Relaxed structures: Pnma SrHfO3(101) on Pm-3m SrTiO3(100)

1 cell of SrHfO3(101) on 4 of SrTiO3(100), with [10-1] along [010]; the film is strained by −4.2% and −4.4% in the plane and +3.4% along its normal. The learned potential PET-MAD placed the film on the substrate, for up to three pairs of terminations. DFT then relaxed up to 6 Å on each side of the interface, with the rest of the substrate held and the rest of the film rigid, and the same atoms of each slab alone.

The interface (20 Hf, 120 O, 40 Sr and 20 Ti atoms), relaxed in r2SCAN+rVV10:
200
Lattice="7.804 0 0 0 7.804 0 0 0 51.84" pbc="T T F"
O 1.948 1.948 6.599
O 5.85 1.948 6.599
O 1.948 5.85 6.599
O 5.85 5.85 6.599
Sr 0.004 0.002 6.807
Sr 3.906 0.002 6.807
Sr 0.004 3.904 6.807
Sr 3.906 3.904 6.807
O 3.901 1.949 8.545
O 7.803 1.949 8.545
Ti 1.952 1.952 8.499
Ti 5.854 1.952 8.499
O 1.95 3.9 8.544
O 5.852 3.9 8.544
Ti 1.952 5.854 8.499
O 3.901 5.851 8.545
Ti 5.854 5.854 8.499
O 7.803 5.851 8.545
O 1.95 7.802 8.544
O 5.852 7.802 8.544
O 1.95 1.949 10.51
O 5.852 1.949 10.51
O 1.95 5.851 10.51
O 5.852 5.851 10.51
Sr 0.002 0.001 10.553
Sr 3.904 0.001 10.553
Sr 0.002 3.903 10.553
Sr 3.904 3.903 10.553
O 1.951 0 12.445
O 5.853 0 12.445
O 0 1.951 12.445
Ti 1.951 1.951 12.445
O 3.902 1.951 12.445
Ti 5.853 1.951 12.445
O 1.951 3.902 12.445
O 5.853 3.902 12.445
O 0 5.853 12.445
Ti 1.951 5.853 12.445
O 3.902 5.853 12.445
Ti 5.853 5.853 12.445
Sr 0 0 14.396
Sr 3.902 0 14.396
O 1.951 1.951 14.396
O 5.853 1.951 14.396
Sr 0 3.902 14.396
Sr 3.902 3.902 14.396
O 1.951 5.853 14.396
O 5.853 5.853 14.396
O 1.951 0 16.347
O 5.853 0 16.347
O 0 1.951 16.347
Ti 1.951 1.951 16.347
O 3.902 1.951 16.347
Ti 5.853 1.951 16.347
O 1.951 3.902 16.347
O 5.853 3.902 16.347
O 0 5.853 16.347
Ti 1.951 5.853 16.347
O 3.902 5.853 16.347
Ti 5.853 5.853 16.347
Sr 0 0 18.298
Sr 3.902 0 18.298
O 1.951 1.951 18.298
O 5.853 1.951 18.298
Sr 0 3.902 18.298
Sr 3.902 3.902 18.298
O 1.951 5.853 18.298
O 5.853 5.853 18.298
O 1.906 0 20.223
Ti 1.941 1.948 20.247
O 3.906 1.905 20.234
Ti 5.839 1.957 20.247
O 5.811 3.902 20.226
Ti 1.941 5.857 20.248
O 3.906 5.899 20.234
Ti 5.838 5.852 20.246
O 5.902 0 20.264
O 0.004 1.997 20.256
O 1.999 3.902 20.267
O 0.004 5.807 20.257
Sr 3.889 0.001 22.183
Sr 7.79 0.001 22.178
O 1.983 1.909 22.193
O 5.839 1.987 22.193
Sr 3.886 3.903 22.187
Sr 7.788 3.903 22.183
O 5.838 5.816 22.194
O 1.984 5.896 22.192
O 5.776 0 24.09
O 0.007 1.873 24.1
Ti 1.924 1.957 24.146
Ti 5.836 1.954 24.148
O 1.874 3.903 24.071
Ti 1.924 5.849 24.148
O 0.007 5.932 24.099
Ti 5.836 5.854 24.148
O 2.028 0 24.198
O 3.91 2.031 24.172
O 5.935 3.902 24.186
O 3.91 5.774 24.174
Sr 3.9 0.002 26.012
Sr 7.784 0.002 26.025
Sr 3.866 3.902 26.037
O 5.926 1.89 26.096
O 1.914 2.043 26.096
Sr 7.786 3.903 26.061
O 1.912 5.762 26.097
O 5.929 5.915 26.096
O 1.412 0.001 28.08
O 3.907 1.416 28.093
O 5.309 3.903 28.075
O 3.907 6.391 28.089
Hf 1.964 1.947 28.203
Hf 5.846 1.966 28.201
Hf 5.846 5.84 28.201
Hf 1.964 5.86 28.204
O 6.342 0.001 28.314
O 0.005 2.47 28.272
O 2.476 3.903 28.297
O 0.005 5.339 28.279
Sr 3.949 0.003 30.23
Sr 0.054 0.002 30.252
O 2.096 1.787 30.3
O 5.754 2.1 30.305
Sr 7.753 3.903 30.333
O 5.747 5.704 30.306
O 2.106 6.018 30.301
Sr 3.873 3.902 30.365
O 1.571 3.903 32.146
O 5.381 0.002 32.248
O 0.023 1.482 32.237
O 0.025 6.318 32.224
Hf 1.976 1.951 32.41
Hf 5.878 1.951 32.411
Hf 1.978 5.854 32.41
Hf 5.879 5.853 32.41
O 3.928 2.413 32.592
O 6.375 3.9 32.579
O 3.928 5.384 32.604
O 2.38 0.001 32.682
Sr 0.087 0.001 34.411
Sr 4.022 0.001 34.47
O 6.031 1.746 34.52
O 1.809 2.158 34.523
O 1.794 5.657 34.524
O 6.051 6.051 34.52
Sr 3.821 3.898 34.571
Sr 7.76 3.903 34.628
O 5.461 3.903 36.363
O 3.915 6.318 36.441
O 1.467 0.002 36.465
O 3.913 1.482 36.453
Hf 1.964 1.951 36.628
Hf 5.866 1.951 36.627
Hf 1.965 5.853 36.627
Hf 5.868 5.854 36.627
O 0.014 2.413 36.809
O 2.462 3.9 36.795
O 0.014 5.384 36.821
O 6.27 0.001 36.899
Sr 3.977 0.001 38.628
Sr 0.109 0.001 38.687
O 2.117 1.746 38.737
O 5.699 2.158 38.739
O 5.684 5.657 38.74
O 2.137 6.051 38.736
Sr 3.846 3.903 38.844
Sr 7.711 3.898 38.788
O 1.547 3.903 40.579
O 5.357 0.002 40.681
O 7.803 1.482 40.67
O 0.001 6.318 40.658
Hf 1.962 1.95 40.83
Hf 5.849 1.952 40.832
Hf 1.965 5.854 40.83
Hf 5.85 5.854 40.831
O 3.908 2.45 41.014
O 6.375 3.903 41.002
O 3.91 5.355 41.024
O 2.398 0.001 41.097
Sr 0.087 0.003 42.907
O 6.027 1.745 42.939
O 1.804 2.139 42.942
O 1.8 5.664 42.941
O 6.035 6.059 42.938
Sr 3.943 7.802 42.993
Sr 3.877 3.902 43.081
Sr 7.739 3.901 43.089
O 5.587 3.9 44.76
O 1.635 7.802 44.833
O 3.936 1.591 44.865
Hf 5.911 1.908 44.946
Hf 1.948 1.983 44.948
Hf 1.947 5.819 44.945
Hf 5.913 5.894 44.944
O 3.938 6.202 44.854
O 0.032 2.391 45.19
O 2.456 3.901 45.187
O 0.032 5.405 45.19
O 6.333 7.802 45.257

The strained slab of Pnma SrHfO3(101) alone (20 Hf, 60 O and 20 Sr atoms), relaxed in r2SCAN+rVV10:
100
Lattice="7.804 0 0 0 7.804 0 0 0 33.6" pbc="T T F"
O 5.919 1.862 7.212
O 1.941 2.065 7.217
O 1.934 5.742 7.218
O 5.926 5.944 7.212
Sr 3.925 0.008 7.271
Sr 7.732 0.003 7.301
Sr 3.796 3.907 7.307
Sr 7.789 3.908 7.344
O 1.393 0.003 9.217
O 3.903 1.4 9.238
O 5.294 3.905 9.2
O 3.903 6.411 9.231
Hf 1.955 1.948 9.295
Hf 5.84 1.965 9.289
Hf 5.84 5.845 9.29
Hf 1.956 5.862 9.296
O 6.361 0.003 9.425
O -0.001 2.486 9.393
O 2.486 3.905 9.425
O -0.001 5.325 9.4
Sr 0.046 0.004 11.396
Sr 3.936 0.004 11.382
O 2.088 1.794 11.427
O 5.755 2.097 11.429
O 5.746 5.712 11.431
O 2.098 6.016 11.428
Sr 3.869 3.903 11.508
Sr 7.746 3.905 11.474
O 1.565 3.905 13.274
O 5.375 0.004 13.376
O 0.017 1.484 13.364
O 0.02 6.32 13.352
Hf 1.97 1.953 13.538
Hf 5.873 1.953 13.539
Hf 1.972 5.856 13.538
Hf 5.873 5.855 13.538
O 3.922 2.416 13.719
O 6.37 3.902 13.706
O 3.922 5.386 13.732
O 2.374 0.003 13.81
Sr 0.081 0.003 15.539
Sr 4.017 0.003 15.598
O 6.025 1.748 15.648
O 6.045 6.053 15.647
O 1.804 2.16 15.65
Sr 3.816 3.9 15.698
O 1.789 5.659 15.651
Sr 7.754 3.905 15.755
O 5.455 3.905 17.49
O 1.461 0.004 17.592
O 3.907 1.484 17.581
O 3.91 6.32 17.569
Hf 1.959 1.953 17.756
Hf 5.861 1.953 17.755
Hf 1.959 5.855 17.755
Hf 5.862 5.856 17.754
O 0.008 2.416 17.936
O 2.456 3.902 17.923
O 0.009 5.386 17.949
O 6.264 0.003 18.026
Sr 0.103 0.003 19.815
Sr 3.971 0.003 19.756
O 2.112 1.748 19.864
O 5.694 2.16 19.867
Sr 7.706 3.9 19.915
O 5.679 5.659 19.868
O 2.132 6.053 19.864
Sr 3.84 3.905 19.972
O 1.541 3.905 21.707
O 5.351 0.004 21.809
O 7.797 1.484 21.798
O 7.8 6.32 21.785
Hf 1.957 1.952 21.958
Hf 5.844 1.954 21.96
Hf 1.959 5.856 21.957
Hf 5.844 5.856 21.958
O 3.902 2.453 22.142
O 6.369 3.905 22.13
O 2.393 0.003 22.225
O 3.904 5.357 22.151
Sr 0.081 0.005 24.035
Sr 3.937 0.001 24.12
O 6.021 1.747 24.067
O 1.799 2.141 24.07
O 1.794 5.666 24.068
O 6.03 6.061 24.066
Sr 3.872 3.904 24.209
Sr 7.734 3.903 24.216
O 5.582 3.902 25.888
O 1.629 0.001 25.96
O 3.931 1.593 25.992
O 3.932 6.204 25.982
Hf 5.905 1.91 26.073
Hf 1.942 1.985 26.075
Hf 1.942 5.821 26.073
Hf 5.907 5.896 26.071
O 0.027 2.393 26.318
O 2.45 3.902 26.314
O 0.026 5.407 26.318
O 6.327 0 26.385

The interface (20 Hf, 120 O, 40 Sr and 20 Ti atoms), relaxed in r2SCAN+rVV10:
200
Lattice="7.804 0 0 0 7.804 0 0 0 51.84" pbc="T T F"
O 1.989 0.035 6.62
O 5.891 0.035 6.62
O 0.046 1.979 6.627
O 3.948 1.979 6.627
O 1.989 3.937 6.62
O 5.891 3.937 6.62
O 0.046 5.881 6.627
O 3.948 5.881 6.627
Ti 1.89 1.905 6.714
Ti 5.792 1.905 6.714
Ti 1.89 5.806 6.714
Ti 5.792 5.806 6.714
Sr 3.867 3.886 8.454
Sr 7.769 3.886 8.454
Sr 3.867 7.787 8.454
Sr 7.769 7.787 8.454
O 1.97 1.957 8.555
O 5.872 1.957 8.555
O 1.97 5.859 8.555
O 5.872 5.859 8.555
O 1.979 0.001 10.506
O 5.881 0.001 10.506
Ti 1.908 1.948 10.523
Ti 5.81 1.948 10.523
O 0.022 1.952 10.505
O 3.924 1.952 10.505
O 1.979 3.902 10.506
O 5.881 3.902 10.506
Ti 1.908 5.85 10.523
Ti 5.81 5.85 10.523
O 0.022 5.854 10.505
O 3.924 5.854 10.505
Sr 0 0 12.444
Sr 3.902 0 12.444
O 1.951 1.951 12.444
O 5.853 1.951 12.444
Sr 0 3.902 12.444
Sr 3.902 3.902 12.444
O 1.951 5.853 12.444
O 5.853 5.853 12.444
O 1.951 0 14.395
O 5.853 0 14.395
O 0 1.951 14.395
Ti 1.951 1.951 14.395
O 3.902 1.951 14.395
Ti 5.853 1.951 14.395
O 1.951 3.902 14.395
O 5.853 3.902 14.395
O 0 5.853 14.395
Ti 1.951 5.853 14.395
O 3.902 5.853 14.395
Ti 5.853 5.853 14.395
Sr 0 0 16.346
Sr 3.902 0 16.346
O 1.951 1.951 16.346
O 5.853 1.951 16.346
Sr 0 3.902 16.346
Sr 3.902 3.902 16.346
O 1.951 5.853 16.346
O 5.853 5.853 16.346
O 1.951 0 18.297
O 5.853 0 18.297
O 0 1.951 18.297
Ti 1.951 1.951 18.297
O 3.902 1.951 18.297
Ti 5.853 1.951 18.297
O 1.951 3.902 18.297
O 5.853 3.902 18.297
O 0 5.853 18.297
Ti 1.951 5.853 18.297
O 3.902 5.853 18.297
Ti 5.853 5.853 18.297
Sr 3.894 0.001 20.233
Sr 7.796 0.001 20.233
O 5.851 1.942 20.244
O 1.963 1.965 20.243
Sr 3.894 3.903 20.233
Sr 7.799 3.902 20.231
O 1.962 5.84 20.243
O 5.851 5.862 20.244
O 1.867 0.001 22.157
O 5.941 0 22.206
Ti 1.929 1.949 22.199
O 3.908 1.866 22.204
O 0.006 2.037 22.172
Ti 5.837 1.953 22.198
O 2.036 3.902 22.217
O 5.77 3.902 22.171
O 0.005 5.768 22.174
Ti 1.932 5.858 22.198
O 3.907 5.939 22.202
Ti 5.84 5.855 22.197
Sr 3.882 0.002 24.088
Sr 7.793 0.002 24.101
O 1.934 1.901 24.148
O 5.893 1.977 24.148
Sr 3.895 3.905 24.075
Sr 7.786 3.903 24.086
O 5.889 5.828 24.148
O 1.936 5.905 24.148
O 5.303 0.001 26.183
O 3.904 2.496 26.186
O 1.413 3.904 26.175
O 3.904 5.311 26.19
O 2.483 0.002 26.305
O 0.002 1.429 26.291
Hf 5.844 1.945 26.254
Hf 1.96 1.955 26.256
O 6.365 3.903 26.301
Hf 1.959 5.852 26.255
Hf 5.844 5.862 26.253
O 0.002 6.379 26.288
Sr 0.022 3.907 28.311
Sr 3.902 3.904 28.33
Sr 3.896 0.003 28.393
Sr 7.764 0.002 28.361
O 5.792 1.856 28.361
O 2.05 2.047 28.359
O 2.044 5.76 28.358
O 5.797 5.949 28.36
O 1.452 0.003 30.305
O 0.016 2.476 30.332
O 5.337 3.903 30.349
O 0.015 5.333 30.341
Hf 1.954 1.939 30.471
Hf 5.879 1.956 30.473
Hf 5.877 5.849 30.472
Hf 1.954 5.87 30.471
O 6.383 0.001 30.584
O 3.917 1.453 30.593
O 3.917 6.358 30.581
O 2.431 3.905 30.652
Sr 0.088 3.904 32.464
Sr 4.023 3.904 32.523
O 1.795 1.756 32.576
O 6.052 2.151 32.572
O 6.032 5.649 32.573
O 1.81 6.061 32.575
Sr 3.822 7.801 32.623
Sr 7.761 0.002 32.68
O 5.462 0.002 34.415
O 3.916 2.417 34.494
O 1.468 3.905 34.517
O 3.914 5.385 34.506
Hf 1.966 1.952 34.679
Hf 5.869 1.953 34.679
Hf 1.965 5.854 34.681
Hf 5.867 5.854 34.679
O 2.462 -0.001 34.848
O 0.015 1.484 34.873
O 0.015 6.316 34.861
O 6.271 3.904 34.951
Sr 0.109 3.904 36.74
Sr 3.978 3.904 36.681
O 5.685 1.756 36.793
O 2.138 2.151 36.789
O 2.118 5.649 36.789
O 5.7 6.061 36.792
Sr 7.712 7.801 36.84
Sr 3.847 0.002 36.897
O 1.548 0.002 38.632
O 0.002 2.417 38.71
O 5.358 3.905 38.734
O 0 5.385 38.722
Hf 1.955 1.953 38.896
Hf 5.856 1.952 38.896
Hf 1.953 5.854 38.896
Hf 5.855 5.854 38.897
O 6.352 -0.001 39.065
O 3.905 1.484 39.09
O 3.905 6.316 39.078
O 2.357 3.904 39.168
Sr 0.05 3.903 40.93
O 1.83 1.785 41.001
O 5.981 2.106 40.999
Sr 3.983 3.901 40.968
O 5.973 5.701 41.001
O 1.834 6.02 41.001
Sr 3.866 7.8 41.042
Sr 7.801 0 41.056
O 5.362 0.001 42.988
O 3.921 2.482 43.034
O 1.43 3.902 42.994
O 3.92 5.321 43.035
Hf 1.967 1.948 43.146
Hf 5.883 1.96 43.147
Hf 5.883 5.844 43.148
Hf 1.966 5.855 43.147
O 2.522 -0.001 43.232
O 0.018 1.396 43.203
O 0.018 6.407 43.202
O 6.423 3.902 43.261
Sr 3.998 0.002 45.146
Sr 0.135 3.9 45.142
Sr 3.938 3.902 45.101
O 5.794 1.836 45.222
O 1.985 2.086 45.216
O 1.982 5.715 45.216
O 5.793 5.97 45.222
Sr 7.786 7.803 45.17

The strained slab of Pnma SrHfO3(101) alone (20 Hf, 60 O and 20 Sr atoms), relaxed in r2SCAN+rVV10:
100
Lattice="7.804 0 0 0 7.804 0 0 0 33.6" pbc="T T F"
O 3.865 2.193 6.964
O 3.865 5.62 6.965
O 7.762 1.683 7.344
O 7.762 6.131 7.334
Hf 5.776 1.942 7.542
Hf 1.983 1.965 7.549
Hf 1.981 5.849 7.546
Hf 5.777 5.872 7.539
O 1.607 3.907 7.595
O 5.464 0.004 7.752
O 5.95 3.907 7.895
O 2.126 0.005 7.966
Sr 7.737 0.005 9.412
Sr 0.009 3.908 9.484
Sr 3.939 3.908 9.54
O 5.721 1.866 9.592
O 2.14 2.14 9.576
O 2.132 5.674 9.575
O 5.728 5.946 9.59
Sr 3.864 0.005 9.701
O 1.479 0.005 11.404
O 0.014 2.474 11.518
O 0.013 5.339 11.528
O 5.336 3.906 11.578
Hf 1.948 1.947 11.683
Hf 5.879 1.957 11.692
Hf 1.948 5.868 11.682
Hf 5.878 5.855 11.691
O 6.387 0.004 11.795
O 3.913 1.47 11.848
O 3.913 6.345 11.836
O 2.409 3.908 11.913
Sr 0.084 3.907 13.676
Sr 4.02 3.907 13.735
Sr 3.819 0 13.835
O 1.792 1.758 13.788
O 6.048 2.153 13.784
O 6.028 5.651 13.785
O 1.807 6.064 13.787
Sr 7.757 0.004 13.892
O 5.458 0.004 15.627
O 3.913 2.42 15.706
O 1.464 3.907 15.729
O 3.91 5.387 15.718
Hf 1.962 1.955 15.891
Hf 5.865 1.956 15.891
Hf 1.962 5.857 15.892
Hf 5.864 5.857 15.891
O 2.459 0.002 16.06
O 0.012 1.486 16.085
O 0.011 6.319 16.073
O 6.267 3.906 16.163
Sr 3.974 3.907 17.893
O 5.682 1.758 18.005
O 2.135 2.153 18.001
Sr 0.106 3.907 17.951
O 2.115 5.651 18.001
O 5.697 6.064 18.004
Sr 3.843 0.004 18.109
Sr 7.709 0 18.052
O 1.544 0.004 19.844
O 7.803 2.42 19.922
O 5.354 3.907 19.946
O 7.8 5.387 19.934
Hf 1.952 1.956 20.108
Hf 5.852 1.955 20.108
Hf 1.95 5.857 20.108
Hf 5.852 5.857 20.109
O 6.349 0.002 20.277
O 3.902 1.486 20.302
O 3.901 6.319 20.29
O 2.353 3.906 20.38
Sr 0.047 3.906 22.142
O 1.826 1.788 22.213
O 5.977 2.108 22.212
Sr 3.98 3.904 22.179
O 5.97 5.704 22.213
O 1.831 6.023 22.213
Sr 7.797 0.003 22.267
Sr 3.862 7.803 22.254
O 5.358 0.003 24.2
O 3.917 2.485 24.246
O 1.426 3.905 24.206
O 3.916 5.324 24.247
O 2.519 0.002 24.444
O 0.015 1.399 24.415
Hf 1.963 1.95 24.358
Hf 5.88 1.963 24.358
Hf 5.879 5.847 24.36
Hf 1.963 5.858 24.359
O 0.014 6.41 24.414
O 6.42 3.905 24.473
Sr 3.934 3.905 26.313
Sr 3.995 0.005 26.358
Sr 7.782 0.002 26.382
O 5.791 1.839 26.434
O 1.981 2.089 26.428
Sr 0.131 3.903 26.354
O 1.979 5.718 26.428
O 5.79 5.973 26.433

The interface (20 Hf, 120 O, 40 Sr and 20 Ti atoms), relaxed in r2SCAN+rVV10:
200
Lattice="7.804 0 0 0 7.804 0 0 0 53.76" pbc="T T F"
O 1.948 1.948 7.429
O 5.85 1.948 7.429
O 1.948 5.85 7.429
O 5.85 5.85 7.429
Sr 0.004 0.002 7.638
Sr 3.906 0.002 7.638
Sr 0.004 3.904 7.638
Sr 3.906 3.904 7.638
Ti 1.952 1.952 9.329
Ti 5.854 1.952 9.329
Ti 1.952 5.854 9.329
Ti 5.854 5.854 9.329
O 3.901 1.949 9.375
O 7.803 1.949 9.375
O 1.95 3.9 9.374
O 5.852 3.9 9.374
O 3.901 5.851 9.375
O 7.803 5.851 9.375
O 1.95 7.802 9.374
O 5.852 7.802 9.374
O 1.95 1.949 11.341
O 5.852 1.949 11.341
O 1.95 5.851 11.341
O 5.852 5.851 11.341
Sr 0.002 0.001 11.383
Sr 3.904 0.001 11.383
Sr 0.002 3.903 11.383
Sr 3.904 3.903 11.383
O 1.951 0 13.275
O 5.853 0 13.275
O 0 1.951 13.275
Ti 1.951 1.951 13.275
O 3.902 1.951 13.275
Ti 5.853 1.951 13.275
O 1.951 3.902 13.275
O 5.853 3.902 13.275
O 0 5.853 13.275
Ti 1.951 5.853 13.275
O 3.902 5.853 13.275
Ti 5.853 5.853 13.275
Sr 0 0 15.226
Sr 3.902 0 15.226
O 1.951 1.951 15.226
O 5.853 1.951 15.226
Sr 0 3.902 15.226
Sr 3.902 3.902 15.226
O 1.951 5.853 15.226
O 5.853 5.853 15.226
O 1.951 0 17.177
O 5.853 0 17.177
O 0 1.951 17.177
Ti 1.951 1.951 17.177
O 3.902 1.951 17.177
Ti 5.853 1.951 17.177
O 1.951 3.902 17.177
O 5.853 3.902 17.177
O 0 5.853 17.177
Ti 1.951 5.853 17.177
O 3.902 5.853 17.177
Ti 5.853 5.853 17.177
Sr 0 0 19.128
Sr 3.902 0 19.128
O 1.951 1.951 19.128
O 5.853 1.951 19.128
Sr 0 3.902 19.128
Sr 3.902 3.902 19.128
O 1.951 5.853 19.128
O 5.853 5.853 19.128
O 1.884 0.013 21.038
O 5.786 3.915 21.031
O 5.924 0.014 21.083
Ti 1.946 1.913 21.071
O 3.903 1.891 21.091
Ti 5.851 1.919 21.072
O 0.004 2.03 21.085
O 2.022 3.915 21.085
O 0.003 5.794 21.093
Ti 1.948 5.819 21.073
Ti 5.846 5.814 21.069
O 3.904 5.932 21.083
O 1.952 1.939 23.027
O 5.857 2.043 23.016
Sr 3.91 3.841 23.049
Sr 7.793 3.844 23.044
O 5.851 5.839 23.019
O 1.958 5.936 23.024
Sr 0.015 7.741 23.049
Sr 3.887 7.745 23.037
O 5.836 0.048 24.698
O 1.935 3.95 24.722
O 1.966 0.055 24.866
Ti 1.955 1.827 24.946
Ti 5.851 1.808 24.928
O 5.867 3.957 24.858
Ti 1.953 5.71 24.942
Ti 5.853 5.73 24.934
O 3.907 2.034 25.149
O 7.801 1.989 25.15
O 0.008 5.93 25.147
O 3.896 5.885 25.154
O 5.849 1.863 26.932
O 1.949 2.233 26.947
O 5.85 6.144 26.904
O 1.949 5.775 26.973
Hf 3.92 2.134 27.363
Hf 7.795 2.141 27.351
Hf 3.915 6.036 27.364
Hf 7.801 6.032 27.353
O 3.68 0.17 27.681
O 7.571 4.072 27.695
O 0.091 0.17 27.808
O 3.995 4.072 27.841
Sr 1.952 0.191 29.478
Sr 5.865 0.186 29.47
O 4.071 2.03 29.494
O 0.036 2.206 29.494
Sr 1.915 4.088 29.463
O 0.02 5.943 29.494
O 4.092 6.12 29.494
Sr 5.853 4.09 29.57
O 3.424 4.082 31.421
O 7.32 0.178 31.479
O 2.009 1.608 31.476
O 2.01 6.555 31.457
Hf 0.066 2.127 31.599
Hf 3.944 2.147 31.594
Hf 0.067 6.036 31.6
Hf 3.945 6.018 31.594
O 5.911 2.634 31.701
O 0.574 4.08 31.715
O 5.912 5.531 31.72
O 4.421 0.18 31.794
Sr 2.085 0.179 33.592
Sr 6.021 0.18 33.651
O 0.225 1.924 33.701
O 3.808 2.336 33.703
O 3.792 5.835 33.704
O 0.245 6.23 33.7
Sr 1.954 4.081 33.808
Sr 5.819 4.077 33.751
O 7.459 4.081 35.543
O 3.465 0.18 35.645
O 5.911 1.66 35.634
O 5.913 6.496 35.622
Hf 0.06 2.13 35.807
Hf 3.962 2.13 35.809
Hf 0.062 6.032 35.807
Hf 3.963 6.031 35.807
O 2.012 2.592 35.989
O 4.46 4.079 35.976
O 2.012 5.563 36.002
O 0.464 0.179 36.08
Sr 5.975 0.179 37.809
Sr 2.107 0.18 37.868
O 4.115 1.924 37.917
O 7.698 2.336 37.92
O 7.682 5.835 37.921
O 4.135 6.23 37.917
Sr 1.905 4.077 37.968
Sr 5.844 4.081 38.025
O 3.545 4.081 39.76
O 2 6.496 39.839
O 7.355 0.18 39.862
O 1.997 1.66 39.851
Hf 0.049 2.13 40.025
Hf 3.95 2.13 40.024
Hf 0.049 6.031 40.024
Hf 3.952 6.032 40.024
O 5.902 2.592 40.206
O 0.546 4.079 40.193
O 5.902 5.563 40.218
O 4.354 0.179 40.296
Sr 2.048 0.179 42.058
Sr 5.981 0.176 42.096
O 0.167 1.976 42.129
O 3.832 2.296 42.129
O 3.827 5.864 42.129
O 0.174 6.185 42.128
Sr 1.994 4.079 42.184
Sr 5.863 4.075 42.17
O 3.427 0.177 44.122
O 7.359 4.08 44.117
O 5.917 1.596 44.163
O 5.918 6.561 44.163
Hf 0.076 2.119 44.276
Hf 3.963 2.131 44.275
O 2.015 2.683 44.331
O 2.015 5.475 44.331
Hf 0.077 6.04 44.275
Hf 3.964 6.027 44.274
O 0.617 0.178 44.389
O 4.52 4.079 44.36
Sr 5.935 0.177 46.229
Sr 2.132 0.175 46.27
O 3.98 1.99 46.344
O 7.79 2.245 46.35
Sr 1.979 4.078 46.298
Sr 5.996 4.082 46.274
O 3.982 6.166 46.344
O 7.792 5.916 46.35
